Relaxed structures from a DFT study of an O vacancy in a stack of monoclinic HfO2(010) between TiN(001) electrodes with 3.7 more O per nm²

They can include metastable forms and reference structures, such as a clean host or a free molecule. Learned potentials proposed many of the starting structures, and made any amorphous part.

A periodic cell (Hf56N60O119Ti60), relaxed in HSE06:
295
Lattice="10.59 0 0 3.6134 10.0883 0 -0.6001 1.0899 30.2853" pbc="T T T"
Ti 4.975 3.392 -0.001
N 2.919 3.846 0.049
Ti 3.264 5.94 0.022
Ti 12.044 8.334 0.041
N 5.93 9.768 0.038
Ti 3.872 10.081 0.03
Ti 6.668 0.942 0.069
N 4.679 1.313 0.119
Ti 2.617 1.758 0.11
Ti 9.115 2.587 0.091
N 7.02 2.967 0.148
N 9.401 4.606 0.056
N 5.308 5.518 0.122
N 11.8 6.297 0.129
Ti 9.678 6.708 0.072
N 7.663 7.165 0.118
Ti 5.639 7.635 0.052
N 3.533 8.044 0.11
N 11.144 2.146 0.183
N 10.013 8.828 0.165
N 6.726 0.865 2.128
N 2.615 1.726 2.141
N 9.087 2.538 2.141
N 4.972 3.399 2.11
N 11.459 4.229 2.119
N 7.347 5.068 2.134
N 3.244 5.923 2.122
N 9.715 6.731 2.134
N 5.608 7.606 2.107
N 12.073 8.415 2.117
N 7.971 9.275 2.146
N 3.863 10.119 2.118
Ti 8.774 0.434 2.155
Ti 4.684 1.281 2.205
Ti 11.15 2.146 2.192
Ti 7.015 3.011 2.222
Ti 2.934 3.843 2.213
Ti 9.386 4.626 2.213
Ti 5.313 5.499 2.221
Ti 11.777 6.315 2.214
Ti 7.645 7.152 2.221
Ti 3.555 8.004 2.199
Ti 10 8.831 2.218
Ti 5.935 9.709 2.196
Ti 2.6 1.7 4.223
Ti 9.096 2.506 4.226
Ti 4.962 3.363 4.25
Ti 9.716 6.743 4.239
Ti 5.602 7.613 4.203
Ti 12.074 8.449 4.229
N 8.778 0.433 4.271
Ti 6.731 0.837 4.252
N 4.666 1.279 4.278
N 11.144 2.118 4.279
N 7.032 2.95 4.274
N 2.919 3.806 4.273
Ti 11.457 4.198 4.315
N 9.399 4.63 4.269
Ti 7.345 5.04 4.312
N 5.288 5.487 4.266
Ti 3.227 5.912 4.257
N 11.765 6.324 4.273
N 7.654 7.159 4.265
N 3.545 8.014 4.264
N 10.024 8.838 4.27
Ti 7.978 9.284 4.311
N 5.913 9.691 4.261
Ti 3.851 10.129 4.299
Ti 4.651 1.295 6.336
Ti 7.028 2.935 6.329
Ti 2.937 3.809 6.326
Ti 9.389 4.618 6.322
Ti 5.287 5.474 6.308
Ti 11.756 6.325 6.328
Ti 7.637 7.124 6.308
Ti 3.541 8.01 6.326
Ti 10.015 8.819 6.329
Ti 5.921 9.662 6.326
Ti 8.775 0.419 6.363
N 6.717 0.837 6.412
N 2.603 1.694 6.423
Ti 0.554 2.125 6.373
N 9.097 2.519 6.424
N 4.97 3.375 6.393
N 11.461 4.228 6.415
N 7.335 5.029 6.427
N 3.227 5.913 6.406
N 9.698 6.718 6.404
N 5.599 7.581 6.371
N 12.07 8.418 6.4
N 7.968 9.257 6.412
N 3.85 10.1 6.41
N 7.634 7.126 8.341
N 8.764 0.412 8.383
N 4.648 1.261 8.408
N 7.033 2.891 8.425
N 2.927 3.812 8.372
N 9.409 4.59 8.423
N 5.273 5.482 8.409
N 11.731 6.357 8.42
N 3.548 8.008 8.381
N 10.007 8.8 8.439
N 5.912 9.686 8.412
Ti 6.757 0.892 8.538
Ti 11.511 4.285 8.504
Ti 7.301 4.954 8.538
Ti 3.276 6.001 8.54
Ti 9.63 6.655 8.534
Ti 7.995 9.29 8.499
Ti 3.829 10.015 8.509
Ti 2.582 1.618 8.556
N 0.573 2.127 8.555
Ti 9.144 2.556 8.604
Ti 4.865 3.381 8.599
Ti 5.709 7.545 8.601
Ti 11.953 8.373 8.643
O 4.834 3.299 10.403
O 3.208 6.377 10.426
O 9.252 6.658 10.41
O 5.789 7.636 10.393
O 6.997 0.917 10.513
O 9.301 2.29 10.528
O 1.218 4.324 10.476
O 7.302 4.553 10.45
O 8.192 9.333 10.475
O 3.59 9.853 10.494
O 2.381 1.543 10.569
O 11.722 8.578 10.557
Hf 0.659 2.511 11.191
Hf 6.426 2.729 11.37
Hf 4.193 8.033 11.433
Hf 9.793 8.354 11.397
Hf 12.42 10.444 11.584
Hf 8.102 5.61 11.949
Hf 7.118 10.459 11.861
Hf 2.576 5.209 11.955
O 5.125 1.46 12.464
O 10.389 1.405 12.652
O 4.154 6.494 12.736
O 5.63 9.123 12.733
O 9.598 6.772 12.783
O 1.175 3.858 12.923
O 6.548 4.071 12.939
O 2.959 9.035 12.93
O 10.983 9.245 12.9
O 7.71 1.675 12.98
O 9.106 4.257 13.014
O 8.337 9.123 13.026
O 3.773 4.057 13.084
O 12.191 6.449 13.178
O 6.873 6.571 13.172
O 2.503 1.422 13.318
Hf 5.244 5.357 13.977
Hf 10.581 5.387 13.993
Hf 4.43 10.398 13.988
Hf 9.722 10.491 13.98
Hf 7.909 3.192 14.421
Hf 7.05 8.165 14.434
Hf 12.327 8.173 14.413
Hf 2.579 3.103 14.477
O 6.205 2.091 15.105
O 0.887 2.004 15.19
O 5.374 7.079 15.154
O 10.701 7.078 15.195
O 4.044 4.492 15.549
O 9.337 4.489 15.526
O 3.177 9.509 15.475
O 5.84 9.525 15.518
O 8.494 9.557 15.502
O 11.128 9.566 15.514
O 1.37 4.497 15.55
O 6.692 4.516 15.557
O 3.554 2.032 15.914
O 8.822 2.031 15.855
O 2.706 7.072 15.857
O 8.009 7.085 15.859
Hf 5.252 3.104 16.599
Hf 10.532 3.085 16.59
Hf 4.401 8.126 16.575
Hf 9.704 8.152 16.575
Hf 2.647 5.374 17.024
Hf 7.95 5.377 17.034
Hf 7.11 10.408 17.023
Hf 12.398 10.418 17.019
O 5.213 1.369 17.711
O 10.478 1.376 17.729
O 4.344 6.429 17.736
O 9.643 6.437 17.741
O 1.201 3.976 18.085
O 6.51 3.979 18.083
O 5.67 9.017 18.057
O 8.315 9.016 18.144
O 10.973 9.021 18.053
O 3.853 3.974 18.157
O 9.145 3.989 18.184
O 3.015 9.022 18.151
O 2.539 1.374 18.5
O 7.853 1.381 18.498
O 1.695 6.41 18.51
O 6.994 6.42 18.495
Hf 5.278 5.345 19.185
Hf 10.566 5.354 19.199
Hf 4.445 10.393 19.185
Hf 9.755 10.389 19.172
Hf 2.55 3.096 19.61
Hf 7.874 3.098 19.637
Hf 7.036 8.133 19.609
Hf 12.336 8.134 19.623
O 0.836 2.025 20.331
O 6.148 2.032 20.279
O 5.324 7.053 20.321
O 10.61 7.061 20.336
O 3.984 4.471 20.663
O 6.648 4.474 20.748
O 9.288 4.489 20.739
O 3.182 9.498 20.684
O 5.819 9.509 20.695
O 8.47 9.5 20.653
O 11.122 9.528 20.707
O 1.331 4.453 20.778
O 3.461 2.021 21.087
O 8.816 2.028 21.111
O 2.668 7.047 21.093
O 7.934 7.069 21.135
Hf 5.191 3.059 21.727
Hf 10.506 3.067 21.821
Hf 4.387 8.091 21.77
Hf 9.682 8.129 21.773
Hf 2.592 5.333 22.235
Hf 7.073 10.38 22.189
Hf 12.399 10.4 22.229
Hf 7.888 5.373 22.27
O 5.161 1.373 22.853
O -0.079 1.342 23.006
O 4.29 6.388 22.986
O 9.517 6.487 23.07
O 6.434 3.946 23.233
O 5.681 8.981 23.182
O 11.006 8.996 23.181
O 1.153 3.916 23.343
O 3.796 3.88 23.299
O 3.035 8.978 23.322
O 8.332 9.027 23.255
O 9.105 4.012 23.41
O 7.846 1.447 23.639
O 1.559 6.401 23.605
O 2.537 1.244 23.78
O 6.836 6.367 23.833
Hf 5.182 5.128 24.328
Hf 9.796 10.429 24.305
Hf 10.544 5.343 24.447
Hf 4.449 10.216 24.389
Hf 7.291 8.109 24.797
Hf 12.354 8.094 24.786
Hf 2.534 2.95 24.881
Hf 7.836 3.134 24.901
O 6.181 1.97 25.53
O 8.572 9.518 25.725
O 11.167 9.543 25.657
O 3.86 4.329 25.757
O 10.867 7 25.788
O 5.629 8.674 25.758
O 1.049 1.612 25.919
O 1.27 4.26 25.938
O 6.443 4.406 25.902
O 3.068 6.684 25.895
O 3.137 9.334 25.868
O 9.285 4.561 25.967
O 8.279 7.054 26.167
O 8.873 2.09 26.27
O 3.499 1.968 26.438
Hf 9.883 8.481 26.834
Hf 5.137 3.074 26.943
Hf 4.083 8.069 26.982
Hf 10.468 3.209 27.256
Hf 2.487 5.196 27.443
Hf 8.562 5.711 27.697
Hf 5.692 11.066 27.754
Hf 8.12 1.344 28.002
O 10.923 5.134 28.233
O -0.35 1.357 28.344
O 6.255 2.108 28.333
O 1.779 2.926 28.292
O 4.178 4.409 28.295
O 2.845 6.986 28.347
O 11.173 9.534 28.291
O 8.681 3.639 28.358
O 6.76 6.03 28.379
O 4.961 9.144 28.377
O 7.402 10.406 28.435
O 9.259 7.493 28.461
N 8.188 1.501 30.235
Ti 10.919 5.348 30.241
Ti 6.667 6.169 30.18
Ti 7.456 10.322 30.22

A periodic cell (Hf56N60O119Ti60), relaxed in HSE06:
295
Lattice="10.59 0 0 3.6134 10.0883 0 -0.6001 1.0899 30.2853" pbc="T T T"
Ti 6.757 0.85 0.02
Ti 2.55 1.566 0.001
Ti 9.113 2.572 0.009
Ti 4.94 3.253 0.037
Ti 9.659 6.566 -0.001
N 8.745 0.358 0.095
N 4.671 1.216 0.139
N 11.138 2.066 0.131
N 7.016 2.893 0.131
N 2.932 3.755 0.105
N 11.794 6.219 0.104
N 7.654 7.096 0.118
N 3.515 7.974 0.09
N 5.896 9.662 0.117
N 9.39 4.551 0.158
N 5.292 5.448 0.184
N 10.01 8.754 0.166
N 6.719 0.795 2.119
N 2.6 1.642 2.11
N 9.084 2.477 2.115
N 4.965 3.317 2.12
N 11.458 4.157 2.116
N 7.334 4.999 2.149
N 3.233 5.854 2.115
N 9.707 6.657 2.116
N 5.593 7.544 2.104
N 12.064 8.345 2.108
N 7.964 9.2 2.144
N 3.838 10.05 2.104
Ti 8.774 0.356 2.199
Ti 4.661 1.192 2.214
Ti 11.134 2.067 2.192
Ti 7.028 2.918 2.217
Ti 2.906 3.759 2.203
Ti 9.405 4.574 2.217
Ti 5.284 5.45 2.221
Ti 11.776 6.236 2.213
Ti 7.646 7.102 2.217
Ti 3.529 7.96 2.207
Ti 10.014 8.755 2.221
Ti 5.893 9.629 2.204
Ti 9.082 2.463 4.24
Ti 4.968 3.308 4.24
Ti 5.604 7.539 4.234
Ti 12.062 8.376 4.24
N 8.77 0.377 4.268
Ti 6.715 0.793 4.273
N 4.659 1.217 4.267
Ti 2.603 1.642 4.259
N 11.137 2.058 4.263
N 7.027 2.893 4.275
N 2.918 3.743 4.257
Ti 11.457 4.146 4.291
N 9.394 4.57 4.271
Ti 7.328 4.982 4.3
N 5.284 5.423 4.269
Ti 3.241 5.846 4.28
N 11.76 6.261 4.265
Ti 9.689 6.675 4.26
N 7.646 7.099 4.263
N 3.537 7.951 4.261
N 10.013 8.78 4.276
Ti 7.965 9.214 4.29
N 5.904 9.629 4.256
Ti 3.847 10.06 4.289
Ti 8.776 0.371 6.338
Ti 4.654 1.24 6.32
Ti 0.546 2.076 6.333
Ti 7.036 2.888 6.327
Ti 2.916 3.764 6.313
Ti 9.405 4.555 6.324
Ti 5.28 5.42 6.317
Ti 11.751 6.284 6.318
Ti 7.64 7.079 6.311
Ti 3.528 7.952 6.315
Ti 10.025 8.767 6.328
Ti 5.903 9.606 6.314
N 6.718 0.791 6.422
N 2.599 1.638 6.414
N 9.094 2.471 6.425
N 4.966 3.321 6.388
N 11.458 4.176 6.424
N 7.336 4.978 6.427
N 3.224 5.865 6.418
N 9.698 6.667 6.415
N 5.595 7.525 6.385
N 12.063 8.366 6.417
N 7.966 9.205 6.414
N 3.848 10.046 6.417
N 7.634 7.078 8.348
N 8.771 0.37 8.401
N 4.648 1.216 8.398
N 0.574 2.075 8.44
N 7.034 2.858 8.405
N 2.921 3.767 8.368
N 9.416 4.545 8.438
N 5.278 5.425 8.418
N 11.729 6.302 8.426
N 3.538 7.975 8.377
N 9.999 8.766 8.429
N 5.916 9.631 8.399
Ti 6.769 0.869 8.531
Ti 2.562 1.577 8.518
Ti 11.524 4.248 8.544
Ti 7.295 4.891 8.537
Ti 3.269 5.958 8.53
Ti 9.626 6.603 8.536
Ti 7.995 9.265 8.506
Ti 3.813 9.957 8.526
Ti 9.196 2.499 8.646
Ti 4.845 3.336 8.594
Ti 5.717 7.506 8.592
Ti 11.953 8.342 8.665
O 4.804 3.254 10.396
O 3.208 6.385 10.433
O 9.253 6.648 10.427
O 5.797 7.609 10.401
O 7.014 0.963 10.525
O 2.367 1.491 10.512
O 9.449 2.256 10.54
O 1.255 4.251 10.496
O 7.304 4.501 10.467
O 8.19 9.343 10.484
O 3.592 9.822 10.507
O 11.698 8.571 10.565
Hf 0.777 2.485 11.4
Hf 6.382 2.741 11.41
Hf 4.208 8.032 11.435
Hf 9.782 8.353 11.416
Hf 12.42 10.469 11.586
Hf 8.068 5.623 11.947
Hf 7.108 10.47 11.853
Hf 2.552 5.264 11.973
O 5.06 1.496 12.517
O 10.272 1.421 12.744
O 4.125 6.528 12.766
O 9.548 6.809 12.809
O 5.638 9.172 12.755
O 2.965 9.043 12.942
O 10.973 9.278 12.907
O 7.656 1.715 12.981
O 1.13 3.941 12.97
O 6.515 4.109 12.956
O 9.077 4.297 13.029
O 8.326 9.157 13.038
O 2.301 1.588 13.106
O 3.741 4.097 13.086
O 12.152 6.508 13.177
O 6.847 6.605 13.171
Hf 5.228 5.396 13.996
Hf 10.543 5.447 14.015
Hf 4.398 10.411 14.005
Hf 9.717 10.523 13.999
Hf 7.898 3.225 14.435
Hf 7.05 8.19 14.445
Hf 12.319 8.213 14.426
Hf 2.553 3.149 14.489
O 6.214 2.12 15.135
O 0.908 2.024 15.216
O 5.372 7.12 15.17
O 10.694 7.127 15.217
O 9.33 4.534 15.537
O 3.165 9.552 15.488
O 5.841 9.576 15.505
O 8.492 9.596 15.515
O 11.123 9.611 15.526
O 1.369 4.535 15.557
O 4.032 4.529 15.556
O 6.684 4.555 15.57
O 8.833 2.071 15.85
O 3.576 2.047 15.852
O 2.709 7.109 15.853
O 8.011 7.126 15.867
Hf 10.53 3.136 16.602
Hf 5.249 3.156 16.608
Hf 4.393 8.173 16.59
Hf 9.699 8.209 16.601
Hf 2.642 5.422 17.039
Hf 7.107 10.456 17.027
Hf 12.385 10.473 17.036
Hf 7.945 5.425 17.051
O 5.188 1.44 17.739
O 10.46 1.438 17.75
O 4.338 6.484 17.749
O 9.633 6.495 17.753
O 1.206 4.036 18.085
O 6.503 4.042 18.099
O 3.01 9.076 18.141
O 5.665 9.081 18.057
O 10.96 9.096 18.075
O 3.855 4.031 18.162
O 9.146 4.039 18.17
O 8.31 9.081 18.154
O 2.541 1.44 18.486
O 7.832 1.453 18.499
O 6.994 6.484 18.504
O 12.284 6.484 18.499
Hf 5.283 5.418 19.203
Hf 10.577 5.42 19.2
Hf 4.448 10.46 19.185
Hf 9.744 10.477 19.203
Hf 2.582 3.148 19.629
Hf 7.874 3.165 19.649
Hf 7.042 8.2 19.628
Hf 12.333 8.198 19.63
O 0.88 2.082 20.335
O 5.334 7.133 20.331
O 10.623 7.133 20.337
O 6.169 2.097 20.352
O 4.013 4.544 20.68
O 9.306 4.551 20.698
O 3.179 9.582 20.661
O 5.823 9.581 20.726
O 8.473 9.586 20.669
O 11.118 9.583 20.747
O 1.36 4.525 20.757
O 6.657 4.541 20.783
O 3.526 2.098 21.095
O 8.844 2.094 21.077
O 2.694 7.125 21.076
O 7.971 7.141 21.107
Hf 10.526 3.149 21.794
Hf 5.217 3.175 21.818
Hf 4.381 8.197 21.772
Hf 9.685 8.195 21.796
Hf 2.623 5.408 22.227
Hf 7.086 10.465 22.212
Hf 12.385 10.483 22.224
Hf 7.916 5.449 22.259
O -0.118 1.457 22.983
O 5.139 1.491 22.987
O 4.31 6.504 22.975
O 9.595 6.519 23.005
O 5.654 9.07 23.243
O 1.193 4.006 23.305
O 3.815 4.026 23.317
O 6.472 4.07 23.342
O 9.153 4.069 23.341
O 2.997 9.087 23.282
O 8.305 9.1 23.267
O 10.967 9.079 23.275
O 7.805 1.517 23.607
O 1.621 6.494 23.602
O 2.505 1.398 23.697
O 6.93 6.497 23.718
Hf 9.787 10.468 24.338
Hf 10.599 5.402 24.407
Hf 5.249 5.476 24.422
Hf 4.436 10.382 24.377
Hf 2.616 3.078 24.831
Hf 7.92 3.217 24.825
Hf 7.121 8.225 24.818
Hf 12.407 8.157 24.814
O 6.428 1.937 25.726
O 10.825 7.088 25.692
O 8.62 9.524 25.749
O 4.014 4.427 25.801
O 3.306 9.273 25.778
O 1.068 1.776 25.851
O 1.357 4.322 25.917
O 9.356 4.581 25.884
O 2.912 6.759 25.947
O 5.824 9.421 25.898
O 11.235 9.67 25.85
O 9.039 2.116 26.077
O 6.675 4.457 26.084
O 8.211 7.093 26.051
O 3.65 2.004 26.309
Hf 4.366 7.942 26.803
Hf 9.8 8.347 26.858
Hf 5.214 3.113 26.977
Hf 10.5 3.151 27.244
Hf 7.953 1.037 27.42
Hf 2.573 5.247 27.4
Hf 8.093 5.586 27.377
Hf 5.924 10.85 27.433
O 9.865 1.274 28.279
O 6.359 2.023 28.314
O 1.707 2.559 28.297
O 8.738 3.807 28.313
O 4.143 4.254 28.343
O 11.237 5.037 28.255
O 5.032 9.073 28.343
O 11.074 9.361 28.325
O 6.51 6.037 28.415
O 3.084 6.948 28.366
O 9.116 7.231 28.388
O 7.521 10.364 28.427
Ti 10.973 5.27 30.146
Ti 6.61 6.115 30.228
Ti 7.484 10.277 30.229
Ti 3.136 11.113 30.181
Ti 2.71 7.01 30.251
Ti 5.032 8.718 30.262
Ti 11.398 9.363 30.278
